Relaxed structures: Im-3m Fe(110) on Pm-3m SrTl(110)

12 cells of Fe(110) on 3 of SrTl(110), with [1-1-2] along [1-11]; the film is strained by −0.1% and −0.1% in the plane and +0.1% along its normal. The learned potential PET-MAD placed the film on the substrate, for up to three pairs of terminations. DFT then relaxed up to 6 Å on each side of the interface, with the rest of the substrate held and the rest of the film rigid, and the same atoms of each slab alone.

The interface (Fe72Sr15Tl15), relaxed in r2SCAN+rVV10:
102
Lattice="4.033 5.7036 0 -8.0661 5.7036 0 0 0 38.4" pbc="T T F"
Sr -0.002 0.01 7.034
Sr -4.035 5.713 7.034
Sr -0.002 5.713 7.034
Tl -2.019 2.868 7.245
Tl 2.014 2.868 7.245
Tl -2.019 8.572 7.245
Tl -6.047 5.707 9.856
Tl -2.014 5.707 9.856
Tl 2.019 5.707 9.856
Sr -0.002 2.852 10.028
Sr -4.035 8.555 10.028
Sr -0.002 8.555 10.028
Sr 0 0 12.831
Tl -2.017 2.852 12.831
Tl 2.017 2.852 12.831
Sr -4.033 5.704 12.831
Sr 0 5.704 12.831
Tl -2.017 8.555 12.831
Tl -6.053 5.714 15.634
Tl -2.011 5.718 15.634
Tl 2.018 5.716 15.627
Sr -4.028 2.879 15.778
Sr 0.001 2.865 15.775
Sr -4.037 8.552 15.78
Sr -4.031 5.714 18.519
Sr 0.025 5.814 18.466
Sr -4.048 11.339 18.463
Tl 1.897 2.846 18.753
Tl -1.883 2.9 18.757
Tl -2.017 8.568 18.796
Fe -0.017 2.897 21.06
Fe -4.666 3.391 21.129
Fe -3.441 8.11 21.121
Fe 2.695 3.881 21.172
Fe -2.031 4.343 21.16
Fe -6.721 4.782 21.215
Fe -1.386 6.715 21.205
Fe -6.075 7.151 21.162
Fe 1.293 7.618 21.172
Fe -0.69 0.539 21.31
Fe 0.647 5.256 21.319
Fe -4.052 5.75 21.397
Fe 0.667 1.003 23.228
Fe -1.354 2.429 23.185
Fe 1.314 3.367 23.186
Fe -3.384 3.846 23.208
Fe -0.709 4.793 23.23
Fe -0.017 7.178 23.213
Fe -4.721 7.655 23.207
Fe -2.037 8.602 23.183
Fe -4.058 10.026 23.214
Fe -5.421 5.265 23.258
Fe 1.998 5.751 23.253
Fe -2.684 6.237 23.256
Fe -0.688 0.526 25.238
Fe -2.705 1.952 25.224
Fe -0.02 2.899 25.223
Fe -4.727 3.372 25.225
Fe 2.665 3.847 25.224
Fe -2.036 4.323 25.232
Fe -6.747 4.796 25.239
Fe 0.648 5.273 25.238
Fe -4.053 5.751 25.242
Fe -1.36 6.706 25.238
Fe -6.07 7.179 25.232
Fe -3.379 8.131 25.225
Fe 0.652 0.999 27.244
Fe -1.364 2.425 27.244
Fe 1.325 3.375 27.244
Fe -3.381 3.85 27.244
Fe -0.692 4.801 27.244
Fe -5.397 5.276 27.244
Fe 1.997 5.752 27.244
Fe -2.709 6.227 27.244
Fe -0.02 7.178 27.244
Fe -4.725 7.653 27.244
Fe -2.036 8.603 27.244
Fe -4.053 10.029 27.244
Fe -0.692 0.523 29.265
Fe -2.709 1.949 29.265
Fe -0.02 2.9 29.265
Fe -4.725 3.375 29.265
Fe 2.669 3.85 29.265
Fe -2.036 4.326 29.265
Fe -6.742 4.801 29.265
Fe 0.652 5.276 29.265
Fe -4.053 5.752 29.265
Fe -1.364 6.702 29.265
Fe -6.069 7.178 29.265
Fe -3.381 8.128 29.265
Fe 0.652 0.999 31.286
Fe -1.364 2.425 31.286
Fe 1.325 3.375 31.286
Fe -3.381 3.85 31.286
Fe -0.692 4.801 31.286
Fe -5.397 5.276 31.286
Fe 1.997 5.752 31.286
Fe -2.709 6.227 31.286
Fe -0.02 7.178 31.286
Fe -4.725 7.653 31.286
Fe -2.036 8.603 31.286
Fe -4.053 10.029 31.286

The strained slab of Im-3m Fe(110) alone (Fe72), relaxed in r2SCAN+rVV10:
72
Lattice="4.033 5.7036 0 -8.0661 5.7036 0 0 0 24" pbc="T T F"
Fe -0.685 0.534 6.971
Fe -2.702 1.96 6.971
Fe -0.013 2.911 6.971
Fe -4.718 3.386 6.971
Fe 2.676 3.862 6.971
Fe -2.03 4.337 6.971
Fe -6.735 4.812 6.971
Fe 0.659 5.287 6.971
Fe -4.046 5.763 6.971
Fe -1.358 6.713 6.971
Fe -6.063 7.189 6.971
Fe -3.374 8.139 6.971
Fe 0.659 1.01 8.97
Fe -1.358 2.436 8.97
Fe 1.331 3.386 8.97
Fe -3.374 3.862 8.97
Fe -0.685 4.812 8.97
Fe -5.391 5.287 8.97
Fe 2.003 5.763 8.97
Fe -2.702 6.238 8.97
Fe -0.013 7.189 8.97
Fe -4.718 7.664 8.97
Fe -2.03 8.615 8.97
Fe -4.046 10.04 8.97
Fe -0.685 0.535 10.989
Fe -2.702 1.961 10.989
Fe -0.013 2.911 10.989
Fe -4.718 3.386 10.989
Fe 2.676 3.862 10.989
Fe -2.03 4.337 10.989
Fe -6.735 4.812 10.989
Fe 0.659 5.288 10.989
Fe -4.046 5.763 10.989
Fe -1.358 6.713 10.989
Fe -6.063 7.189 10.989
Fe -3.374 8.139 10.989
Fe 0.659 1.01 13.011
Fe -1.357 2.436 13.011
Fe 1.331 3.386 13.011
Fe -3.374 3.862 13.011
Fe -0.685 4.812 13.011
Fe -5.391 5.288 13.011
Fe 2.003 5.763 13.011
Fe -2.702 6.238 13.011
Fe -0.013 7.189 13.011
Fe -4.718 7.664 13.011
Fe -2.03 8.615 13.011
Fe -4.046 10.04 13.011
Fe -0.685 0.535 15.032
Fe -2.702 1.961 15.032
Fe -0.013 2.911 15.032
Fe -4.718 3.386 15.032
Fe 2.676 3.862 15.032
Fe -2.03 4.337 15.032
Fe -6.735 4.812 15.032
Fe 0.659 5.288 15.032
Fe -4.046 5.763 15.032
Fe -1.358 6.713 15.032
Fe -6.063 7.189 15.032
Fe -3.374 8.139 15.032
Fe 0.659 1.01 17.053
Fe -1.357 2.436 17.053
Fe 1.331 3.386 17.053
Fe -3.374 3.862 17.053
Fe -0.685 4.812 17.053
Fe -5.391 5.288 17.053
Fe 2.003 5.763 17.053
Fe -2.702 6.238 17.053
Fe -0.013 7.189 17.053
Fe -4.718 7.664 17.053
Fe -2.03 8.615 17.053
Fe -4.046 10.04 17.053
